Relaxed structures: I41/amd Sn(100) on Fm-3m Th(110)

5 cells of Sn(100) on 5 of Th(110), with [012] along [1-11]; the film is strained by +0.9% and −4.9% in the plane and +1.7% along its normal. The learned potential PET-MAD placed the film on the substrate, for up to three pairs of terminations. DFT then relaxed up to 6 Å on each side of the interface, with the rest of the substrate held and the rest of the film rigid, and the same atoms of each slab alone.

The interface (Sn40Th35), relaxed in r2SCAN+rVV10:
75
Lattice="-7.102 5.0219 0 -3.551 -10.0437 0 0 0 35.84" pbc="T T F"
Th -10.631 -5.004 6.892
Th -7.08 -5.004 6.892
Th -3.529 -5.004 6.892
Th -7.08 0.018 6.892
Th -3.529 0.018 6.892
Th -5.31 -7.525 8.495
Th -8.861 -2.504 8.495
Th -5.31 -2.504 8.495
Th -1.759 -2.504 8.495
Th -5.31 2.518 8.495
Th -10.644 -5.02 10.221
Th -7.093 -5.02 10.221
Th -3.542 -5.02 10.221
Th -7.093 0.001 10.221
Th -3.542 0.001 10.221
Th -5.327 -7.533 11.907
Th -8.877 -2.511 11.907
Th -5.327 -2.511 11.907
Th -1.776 -2.511 11.907
Th -5.327 2.511 11.907
Th -7.107 -5.024 13.668
Th -3.565 -4.989 13.655
Th -3.539 -0.011 13.706
Th -0.008 -0.004 13.654
Th -7.106 0.002 13.816
Th -5.322 -7.511 15.316
Th -1.736 -2.606 15.417
Th -8.877 -2.504 15.377
Th -5.355 -2.411 15.397
Th -5.357 2.468 15.429
Th -3.568 -5.055 17.288
Th -7.096 -4.932 17.312
Th -0.071 -0.105 17.348
Th -3.509 0.073 17.382
Th -7.09 -0.015 18.047
Sn -5.334 -7.503 18.644
Sn -9.114 -2.566 18.576
Sn -5.055 -2.495 18.683
Sn -5.211 2.605 18.684
Sn -1.93 -2.521 18.766
Sn -5.614 -5 20.294
Sn -8.893 -4.949 20.272
Sn -2.514 -5.045 20.508
Sn -1.471 0.042 20.484
Sn -4.539 0.33 20.588
Sn -6.979 -1.633 21.119
Sn -5.049 -8.289 23.058
Sn -9.425 -1.946 23.112
Sn -1.159 -1.494 23.118
Sn -4.524 2.063 23.085
Sn -5.934 -5.356 23.184
Sn -8.933 -5.038 23.161
Sn -3.241 -3.891 23.174
Sn -4.586 -1.241 23.236
Sn -7.246 0.654 23.236
Sn -4.928 -8.97 26.165
Sn -2.601 -6.498 26.166
Sn -5.638 -5.957 26.165
Sn -8.993 -4.489 26.166
Sn -3.311 -3.485 26.166
Sn -6.348 -2.944 26.165
Sn -4.021 -0.472 26.166
Sn -7.059 0.069 26.165
Sn -4.732 2.541 26.166
Sn -7.769 3.082 26.165
Sn -5.083 -8.531 29.127
Sn -2.45 -6.916 29.131
Sn -5.793 -5.518 29.127
Sn -8.841 -4.907 29.131
Sn -3.16 -3.902 29.131
Sn -6.503 -2.505 29.127
Sn -0.822 -1.501 29.127
Sn -3.87 -0.889 29.131
Sn -7.214 0.508 29.127
Sn -4.58 2.124 29.131

The strained slab of I41/amd Sn(100) alone (Sn40), relaxed in r2SCAN+rVV10:
40
Lattice="-7.102 5.0219 0 -3.551 -10.0437 0 0 0 22.4" pbc="T T F"
Sn -3.282 -6.607 6.751
Sn -6.314 -6.036 6.751
Sn -9.674 -4.598 6.751
Sn -3.992 -3.594 6.751
Sn -7.024 -3.023 6.751
Sn -1.342 -2.019 6.751
Sn -4.702 -0.581 6.751
Sn -7.734 -0.01 6.751
Sn -2.053 0.994 6.751
Sn -5.413 2.433 6.751
Sn -3.133 -7.017 9.708
Sn -6.458 -5.636 9.708
Sn -9.525 -5.008 9.708
Sn -3.843 -4.004 9.708
Sn -7.169 -2.623 9.708
Sn -1.487 -1.618 9.708
Sn -4.553 -0.991 9.708
Sn -7.879 0.39 9.708
Sn -2.197 1.395 9.708
Sn -5.263 2.022 9.708
Sn -3.274 -6.601 12.689
Sn -6.311 -6.06 12.688
Sn -9.666 -4.592 12.689
Sn -3.984 -3.587 12.689
Sn -7.022 -3.047 12.688
Sn -1.34 -2.042 12.688
Sn -4.695 -0.574 12.689
Sn -7.732 -0.034 12.688
Sn -2.05 0.971 12.688
Sn -5.405 2.439 12.689
Sn -3.123 -7.018 15.655
Sn -6.466 -5.621 15.65
Sn -9.515 -5.01 15.655
Sn -3.833 -4.005 15.655
Sn -7.177 -2.608 15.65
Sn -1.495 -1.603 15.65
Sn -4.543 -0.992 15.655
Sn -7.887 0.405 15.65
Sn -2.205 1.41 15.65
Sn -5.253 2.021 15.655
